Relaxed structures: amorphous Zn80Ga14Sn6 oxide

A learned potential made each cell by melting and quenching, and DFT then relaxed it at 0 K.

A cell of the glass, with its volume free (Ga6O52Sn3Zn37), relaxed in r2SCAN+rVV10:
98
Lattice="10.6209 0 0 0 10.6209 0 0 0 10.6209" pbc="T T T"
O 8.298 9.717 0.026
O 4.054 4.072 0.333
Zn 4.073 6.103 0.312
Zn 5.891 3.503 0.596
Zn 0.499 0.177 0.767
Zn 10.345 3.357 0.78
O 2.124 6.355 0.819
Sn 7.032 8.317 0.76
Zn 2.192 8.313 0.929
O 2.374 0.914 0.991
O 6.587 1.744 0.97
O 5.192 7.595 1.109
Zn 2.976 2.683 1.333
Zn 7.772 5.36 1.259
O 10.073 1.564 1.595
O 0.566 9.092 1.71
O 8.294 7.16 1.769
O 1.357 3.683 1.853
Zn 8.248 2.03 1.979
O 8.871 3.946 2.034
O 6.495 9.674 2.207
O 6.193 4.576 2.269
Ga 1.613 5.459 2.352
Zn 5.604 1.081 2.634
O 3.104 8.351 2.639
Zn 9.878 7.967 2.655
Ga 4.901 8.733 2.737
O 4.157 2.431 2.884
Zn 0.62 2.132 3.062
Zn 4.512 4.351 3.169
O 0.197 6.299 3.16
Zn 1.656 9.505 3.293
Zn 9.735 4.795 3.582
Zn 7.763 10.074 3.623
O 7.288 1.617 3.715
O 2.901 5.282 3.688
Zn 7.009 3.668 3.818
O 4.574 10.406 3.866
O 1.442 0.663 4.002
O 9.473 9.356 4.114
Zn 3.307 1.232 4.206
O 5.342 7.695 4.213
Zn 3.175 7.171 4.318
O 0.312 3.411 4.465
O 8.385 4.433 4.905
O 1.652 8.356 4.917
O 5.45 4.302 4.956
Zn 2.019 4.06 5.099
Zn 0.015 10.559 5.171
Zn 5.577 6.218 5.472
Zn 5.255 9.266 5.458
O 7.079 9.837 5.48
Zn 7.316 1.157 5.722
O 3.132 2.513 5.74
Zn 0.649 7.01 5.902
Zn 9.741 3.064 5.951
O 9.398 7.044 6.04
Zn 8.564 8.735 5.981
O 9.245 1.173 6.058
O 3.872 6.876 6.131
Ga 4.782 3.276 6.324
Ga 8.37 5.581 6.375
Zn 2.55 9.145 6.434
O 1.442 5.282 6.478
O 5.93 1.918 6.774
O 6.784 6.222 6.945
O 1.072 10.476 6.886
O 4.284 9.641 7.099
Zn 2.136 1.519 7.185
O 9.151 4.297 7.43
O 1.757 7.733 7.643
O 0.473 2.407 7.652
O 4.316 4.38 7.71
Sn 3.024 6.035 7.674
O 9.025 9.546 7.736
Zn 5.018 0.693 7.898
Sn 9.903 0.777 8.007
Zn 0.429 4.298 8.086
O 3.407 1.635 8.674
Zn 6.291 5.986 8.787
Zn 4.56 8.68 8.91
Ga 1.149 8.934 8.918
O 8.432 1.709 9.051
Zn 8.407 3.671 9.148
O 2.017 4.975 9.074
O 4.429 6.759 9.065
Zn 3.387 3.488 9.216
Ga 8.885 8.548 9.27
O 7.326 7.544 9.519
O 0.344 10.519 9.479
O 10.501 7.726 9.646
O 5.379 10.363 9.621
O 2.77 9.089 9.873
O 10.084 4.488 9.954
Zn 7.155 0.617 10.08
O 7.014 4.667 10.072
Zn 0.631 6.019 10.143
Zn 3.473 0.332 10.207

A cell of the glass, with its volume free (Ga6O52Sn3Zn37), relaxed in r2SCAN+rVV10:
98
Lattice="10.5931 0 0 0 10.5931 0 0 0 10.5931" pbc="T T T"
O 3.106 5.304 0.116
Zn 4.418 6.787 0.083
Ga 0.167 3.42 0.183
Zn 0.604 9.415 0.155
O 7.058 0.992 0.322
Zn 7.396 6.634 0.542
Zn 5.704 9.567 0.693
O 10.413 1.653 0.937
Zn 5.613 4.133 0.945
O 1.201 7.57 0.912
Zn 1.935 1.306 1.121
O 2.189 10.064 1.101
Zn 10.504 6.11 1.421
O 4.27 8.132 1.467
Zn 8.62 8.946 1.652
O 7.314 3.663 1.8
Zn 2.589 4.496 1.825
O 0.506 4.297 1.911
O 8.738 6.811 1.867
Ga 6.983 1.866 1.953
Ga 2.493 8.467 2.013
O 6.813 9.031 2.235
Zn 10.095 0.656 2.537
O 5.419 1.03 2.595
O 2.444 2.496 2.553
O 4.626 3.948 2.594
O 10.168 9.364 2.662
O 8.195 0.979 2.945
Zn 5.518 7.709 2.911
O 2.909 5.996 2.989
Zn 0.832 3.198 3.521
Sn 4.159 2.207 3.587
Zn 7.06 4.389 3.597
Zn 8.742 6.812 3.835
O 2.14 8.601 3.822
Zn 6.499 10.243 3.763
O 5.895 6.046 3.884
O 10.429 1.689 4.15
Ga 4.201 5.27 4.115
Zn 0.238 8.849 4.356
Zn 1.864 6.584 4.506
O 5.218 8.897 4.501
O 6.802 2.699 4.625
Ga 8.438 1.706 4.699
O 10.561 6.872 4.692
O 3.5 0.834 4.819
O 8.429 5.057 4.834
O 1.428 4.345 5.016
Zn 3.444 9.447 4.953
O 4.198 3.623 5.155
O 7.655 0.058 5.288
Zn 10.288 4.9 5.407
O 7.785 7.556 5.387
O 3.608 6.515 5.558
Zn 5.587 7.381 5.581
Zn 0.338 1.125 5.97
O 10.479 9.714 6.111
Zn 5.811 3.106 6.234
Zn 8.561 9.119 6.221
O 9.259 2.116 6.332
Zn 2.586 3.702 6.417
Sn 7.903 5.952 6.707
Zn 3.389 0.869 6.758
Zn 6.771 0.476 6.9
O 3.018 9.533 6.91
O 1.779 1.96 7.042
O 9.556 4.746 7.245
O 6.005 6.502 7.29
O 5.136 1.549 7.358
Zn 1.139 8.932 7.394
O 7.045 4.096 7.455
Zn 3.237 6.578 7.451
O 7.108 9.352 7.678
Ga 8.697 3.042 7.792
O 3.613 4.617 7.841
O 1.383 7.077 8.11
O 8.828 7.183 8.075
O 7.607 1.53 8.42
Zn 10.335 6.042 8.441
Zn 5.545 4.89 8.546
Zn 5.81 8.135 8.464
Zn 1.005 1.475 8.781
O 3.963 7.705 8.967
Zn 3.228 9.569 8.989
O 1.305 10.142 9.002
Zn 8.331 8.758 9.109
O 9.89 2.575 9.199
Sn 5.827 1.449 9.353
Zn 3.175 3.757 9.497
O 4.732 10.466 9.824
O 5.051 3.164 9.902
Zn 1.785 6.504 9.967
Zn 8.939 1.033 10.194
O 1.859 2.608 10.19
O 0.062 5.241 10.16
O 6.762 8.21 10.212
O 5.991 5.622 10.369
O 9.308 9.667 10.466

A cell of the glass, with its volume free (Ga8O54Sn2Zn38), relaxed in r2SCAN+rVV10:
102
Lattice="10.7294 0 0 0 10.7294 0 0 0 10.7294" pbc="T T T"
O 4.79 2.488 0.016
O 7.806 2.924 0.101
O 5.633 5.514 0.239
O 10.567 0.907 0.428
Zn 8.64 9.277 0.461
O 10.523 8.954 0.557
O 7.502 0.116 0.769
Zn 8.906 4.532 0.774
O 2.573 4.788 1.022
O 10.321 6.011 1.004
O 2.113 7.853 1.012
O 4.847 9.441 1.039
Zn 6.392 2.162 1.111
O 7.535 7.829 1.214
O 10.496 3.416 1.306
Zn 3.59 3.202 1.491
O 2.983 1.394 1.883
Zn 3.157 6.507 1.853
Zn 0.83 4.941 2.149
Ga 5.904 5.249 2.092
Zn 10.084 1.778 2.227
O 7.739 5.159 2.232
Zn 9.017 6.918 2.15
Zn 0.898 8.851 2.234
Zn 4.433 0.148 2.298
Zn 5.767 8.371 2.64
Zn 7.409 0.128 2.691
O 5.894 1.392 2.783
O 4.9 6.651 2.812
O 4.818 3.956 2.883
O 10.329 7.838 3.297
Ga 2.272 1.146 3.54
O 8.81 1.146 3.533
O 2.137 5.918 3.515
O 1.509 10.114 3.642
O 7.13 9.299 3.726
O 0.626 1.912 3.784
O 10.376 4.837 3.945
O 4.46 9.605 3.866
Zn 8.447 4.99 4.075
Zn 3.761 5.202 4.175
Zn 5.212 2.533 4.338
Zn 8.84 8.557 4.366
Zn 0.55 6.563 4.477
Zn 10.516 0.324 4.631
O 8.024 6.78 4.592
Zn 2.899 9.329 4.844
O 3.427 1.64 4.862
O 7.335 3.597 4.855
Zn 0.154 3.367 4.983
Ga 8.028 1.891 5.079
Zn 5.892 10.112 5.105
O 9.634 9.778 5.606
O 6.416 1.182 5.687
O 4.323 4.094 5.669
O 9.629 2.039 5.993
Zn 7.067 7.419 6.028
O 0.626 6.853 6.395
Zn 3.075 2.718 6.505
O 3.704 6.83 6.545
Zn 7.271 4.379 6.599
O 2.283 9.215 6.593
O 1.153 3.367 6.721
O 6.203 9.052 6.737
Zn 10.411 8.708 6.934
Ga 4.582 5.294 7.059
O 6.31 6.017 7.2
O 9.135 4.753 7.358
Zn 0.324 5.105 7.372
O 8.575 8.056 7.388
Ga 10.686 2.099 7.513
Zn 5.792 1.525 7.583
Sn 2.151 7.463 7.699
Zn 2.608 10.698 7.733
O 3.838 1.446 7.819
O 0.673 0.49 7.944
Zn 5.079 7.962 7.889
O 6.583 3.267 8.094
Zn 8.686 6.42 8.192
Ga 7.567 9.435 8.173
O 3.971 4.535 8.573
O 0.601 8.466 8.704
O 6.647 0.271 8.819
O 1.291 5.945 8.906
Zn 8.244 3.789 9.004
O 3.581 7.962 9.03
O 9.782 2.55 9.062
O 9.039 10.118 9.275
O 6.519 8.277 9.391
Zn 5.483 3.969 9.642
O 1.86 2.856 9.665
Sn 0.362 10.216 9.746
Zn 3.327 1.592 9.813
Zn 2.512 4.715 9.801
O 2.427 10.521 9.846
Zn 8.313 1.169 9.939
O 8.201 5.678 9.863
Zn 6.004 10.047 10.412
Ga 0.317 2.573 10.497
Ga 6.871 6.817 10.51
Zn 0.585 7.129 10.508
Zn 3.297 8.943 10.673

A cell of the glass, with its volume free (Ga6O52Sn3Zn37), relaxed in r2SCAN+rVV10:
98
Lattice="10.6295 0 0 0 10.6295 0 0 0 10.6295" pbc="T T T"
O 4.103 4.716 0.02
Zn 1.384 7.003 0.047
O 10.279 0.591 0.088
Zn 5.342 3.113 0.091
Ga 8.415 3.842 0.055
Zn 8.322 0.591 0.304
O 1.966 2.386 0.37
O 6.722 4.442 0.444
O 3.223 7.423 0.618
Zn 3.879 9.208 0.878
Zn 0.474 9.735 1.018
Zn 0.108 2.191 1.092
O 1.504 5.349 1.097
O 4.807 1.627 1.204
Zn 6.982 6.125 1.481
O 8.956 6.306 1.507
O 2.339 10.191 1.513
O 9.367 3.443 1.649
Sn 3.505 5.741 1.674
Sn 2.884 1.507 1.887
O 5.463 9.524 2.022
O 7.725 0.875 2.127
Zn 10.438 5.09 2.283
O 5.288 6.413 2.374
Ga 5.799 0.687 2.538
Zn 9.356 7.85 2.612
O 1.024 1.561 2.743
O 10.227 9.481 2.743
Zn 7.963 2.814 3.123
O 3.67 4.34 3.098
Zn 9.126 0.234 3.397
O 3.748 0.758 3.545
O 7.404 7.672 3.477
Sn 5.358 8.103 3.494
Zn 2.246 9.823 3.534
O 3.313 8.168 3.605
O 7.233 4.55 3.724
O 0.736 4.285 3.843
O 6.198 1.829 3.974
O 9.817 6.502 4.054
Ga 0.594 2.492 4.247
Zn 5.346 4.738 4.173
Ga 8.063 6.039 4.33
O 9.41 2.043 4.469
Zn 2.702 4.282 4.817
O 5.903 9.537 4.888
Zn 4.296 1.881 5.039
O 1.303 10.224 5.136
O 5.043 6.677 5.16
O 8.517 10.199 5.248
Zn 0.204 5.497 5.342
Zn 3.076 7.361 5.338
Zn 7.015 0.836 5.379
O 2.041 2.477 5.438
Zn 7.664 8.532 5.361
O 4.57 3.707 5.699
O 2.057 5.846 5.853
Zn 10.288 10.195 5.93
O 7.629 6.721 6.007
Zn 9.018 2.727 6.362
Ga 5.042 9.542 6.527
O 9.629 4.612 6.578
Zn 2.459 10.531 6.577
O 4.474 0.656 6.683
O 3.38 8.746 6.714
O 7.238 2.09 6.823
Ga 5.844 6.633 6.889
Zn 5.705 3.418 7.24
Zn 1.761 2.477 7.325
O 6.291 8.531 7.473
O 10.414 2.205 7.647
Zn 2.631 5.727 7.717
Zn 8.428 5.725 7.656
O 10.058 9.87 7.792
O 6.546 5.107 7.853
Zn 8.207 9.16 8.15
O 4.391 6.506 8.152
O 2.125 0.777 8.275
O 1.81 4.123 8.395
Zn 10.459 4.051 8.357
O 8.998 7.429 8.371
Zn 0.157 8.232 8.526
Zn 6.99 1.438 8.644
O 1.727 7.207 8.699
Zn 3.412 8.176 8.688
Zn 4.01 0.843 8.8
Zn 0.15 0.747 8.879
O 5.208 2.351 8.906
O 7.35 10.291 9.467
O 9.349 4.985 9.576
Zn 5.627 5.695 9.605
O 4.316 9.644 9.586
Zn 6.088 8.834 9.786
O 8.182 2.243 9.888
Zn 2.279 4.08 10.241
Zn 8.923 6.935 10.273
O 6.757 7.17 10.359
O 10.547 8.213 10.586

A cell of the glass, with its volume free (Ga6O52Sn3Zn37), relaxed in r2SCAN+rVV10:
98
Lattice="10.5647 0 0 0 10.5647 0 0 0 10.5647" pbc="T T T"
Ga 5.844 3.092 0.075
O 2.409 4.725 0.47
Zn 2.599 2.749 0.742
O 6.071 7.936 0.744
O 8.729 10.197 0.728
O 3.562 10.429 0.667
Zn 3.43 6.286 0.924
Zn 0.613 5.174 0.997
Zn 6.261 5.995 0.987
Zn 7.895 8.532 1.037
O 0.18 7.128 1.233
Zn 4.564 8.924 1.533
O 9.835 2.409 1.833
O 1.084 10.185 1.796
O 6.017 2.995 1.899
O 7.801 5.201 1.975
O 3.161 7.706 2.22
Zn 9.531 0.396 2.337
Zn 8.099 3.147 2.442
O 4.874 5.443 2.354
Zn 1.266 8.319 2.37
Zn 9.228 6.361 2.505
Zn 2.858 0.408 2.568
O 2.588 2.406 2.623
Zn 6.022 1.277 2.839
O 8.396 8.121 2.86
O 4.856 10.316 2.945
O 0.357 4.979 2.961
Zn 0.681 3.025 3.101
Zn 4.126 3.657 3.069
O 7.87 1.148 3.188
Zn 6.637 5.197 3.523
Zn 3.854 6.499 3.701
O 1.1 7.727 4.228
O 9.982 10.113 4.23
O 4.999 2.355 4.34
O 7.842 3.661 4.479
O 3.165 4.829 4.465
Ga 0.537 5.991 4.512
Zn 5.569 9.444 4.459
O 2.445 0.027 4.559
O 0.066 2.226 4.743
O 9.241 6.413 4.671
Zn 8.665 1.847 4.809
Sn 8.944 8.473 4.774
O 4.425 7.874 4.908
Ga 0.713 0.569 5.112
Zn 2.609 8.577 5.087
Ga 3.839 1.226 5.219
O 6.321 5.548 5.356
O 7.078 8.863 5.519
Zn 6.148 3.363 5.551
Zn 8.302 5.126 5.812
O 0.863 5.244 6.119
Zn 5.846 7.263 6.085
O 4.864 10.54 6.053
O 2.781 2.275 6.245
Sn 2.566 4.249 6.28
O 7.917 1.309 6.505
O 9.522 8.353 6.718
O 0.595 0.312 6.957
O 2.467 8.367 7.018
Zn 6.607 10.428 7.065
O 6.047 3.37 7.436
Zn 9.364 0.445 7.525
Zn 0.649 8.8 7.493
Zn 3.761 9.681 7.498
O 8.712 4.688 7.649
O 3.717 5.28 7.622
Zn 7.86 2.855 7.825
Zn 1.708 1.719 7.94
O 6.393 7.009 7.933
Zn 5.734 5.15 8.018
O 1.587 3.65 8.08
Zn 0.062 4.921 8.101
Zn 8.134 7.988 8.064
Zn 2.67 6.9 8.313
O 8.019 9.912 8.444
O 5.349 9.755 8.581
O 2.804 0.319 8.71
O 0.766 6.67 8.686
O 9.008 1.836 9.081
Zn 3.068 4.259 9.229
Zn 5.455 8.021 9.388
O 0.455 9.232 9.469
Zn 8.3 5.305 9.601
Zn 4.59 0.705 9.662
O 3.805 7.129 9.818
Ga 7.963 0.493 9.909
O 8.592 7.283 9.894
O 4.111 2.784 10.035
O 6.42 4.764 9.986
Ga 10.431 7.551 10.03
O 6.392 1.404 10.111
O 9.99 4.57 10.168
O 1.245 1.799 10.252
Sn 1.703 10.436 10.413
Zn 10.075 2.66 10.486

A cell of the glass, with its volume free (Ga6O52Sn3Zn37), relaxed in r2SCAN+rVV10:
98
Lattice="10.6352 0 0 0 10.6352 0 0 0 10.6352" pbc="T T T"
Zn 1.745 1.127 0.184
Zn 5.858 2.899 0.372
O 10.192 4.937 0.519
Ga 4.777 0.073 0.603
Zn 1.563 8.925 0.576
O 7.503 7.548 1.016
O 1.877 2.871 1.089
O 9.605 2.474 1.224
O 7.304 4.246 1.164
Zn 9.389 8.042 1.22
O 4.701 6.242 1.387
Zn 4.055 8.045 1.384
O 8.612 10.183 1.404
O 0.869 10.561 1.434
O 5.764 1.399 1.608
Zn 6.594 5.988 1.722
Zn 6.85 9.308 1.857
Sn 0.334 3.836 2.061
O 2.261 7.657 2.075
Sn 9.929 0.756 2.268
O 4.821 9.6 2.262
Zn 3.11 5.896 2.478
Zn 3.107 2.815 2.671
Zn 7.908 3.959 3.028
O 10.074 7.929 3.044
O 1.915 4.528 3.09
O 2.707 1.041 3.369
Zn 5.919 1.839 3.468
O 0.127 2.215 3.528
O 9.697 4.624 3.47
O 4.665 3.266 3.626
O 6.71 5.45 3.666
Zn 1.331 7.99 3.699
O 7.228 8.889 3.731
Ga 3.819 10.306 3.656
Ga 9.07 8.866 4.239
O 9.711 10.602 4.194
O 7.614 2.478 4.321
Zn 1.19 0.937 4.525
O 3.616 6.024 4.49
O 2.82 9.101 4.644
Zn 5.062 4.779 4.656
Zn 7.044 6.938 4.699
O 5.24 0.31 4.76
Zn 9.77 6.112 4.768
Zn 1.931 5.186 4.981
Zn 10.078 3.338 5.175
O 0.889 6.832 5.234
Ga 6.276 9.482 5.237
Zn 8.445 1.049 5.426
O 8.669 7.608 5.545
Zn 3.65 7.501 5.65
O 5.614 7.852 5.793
Zn 7.309 3.811 5.916
O 1.102 3.896 6.075
O 8.937 4.815 6.105
O 7.488 10.26 6.344
O 1.611 0.747 6.361
Zn 2.755 9.83 6.516
O 5.773 4.982 6.559
Zn 5.449 0.993 6.747
O 9.724 1.868 6.684
Zn 2.265 2.639 6.857
O 10.462 9.214 7.009
O 6.71 2.404 7.119
Zn 0.824 7.525 7.113
O 4.02 2.273 7.322
O 2.724 7.992 7.298
Zn 6.03 6.714 7.404
Zn 8.575 8.938 7.386
O 4.397 10.18 7.579
Sn 0.122 0.399 7.808
Zn 8.82 5.797 7.859
Zn 5.289 3.611 7.963
Zn 0.211 4.083 7.958
Zn 8.279 2.139 8.207
O 0.151 6.073 8.272
O 7.752 7.38 8.25
Zn 3.375 0.896 8.634
O 1.446 2.822 8.706
O 8.986 0.225 8.754
O 8.991 4.015 8.796
Zn 3.869 8.636 8.774
O 1.569 0.08 9.124
O 5.144 7.168 9.069
O 4.726 3.973 9.782
Zn 6.767 7.98 9.879
O 7.476 2.232 10.039
Zn 2.699 3.584 10.006
Zn 4.235 5.849 10.125
Ga 0.607 6.138 10.113
O 2.327 5.534 10.306
Zn 7.88 0.371 10.37
O 3.739 1.375 10.446
O 6.292 9.823 10.491
Ga 8.679 3.66 10.621
O 0.121 7.851 10.55
O 3.466 9.224 10.583
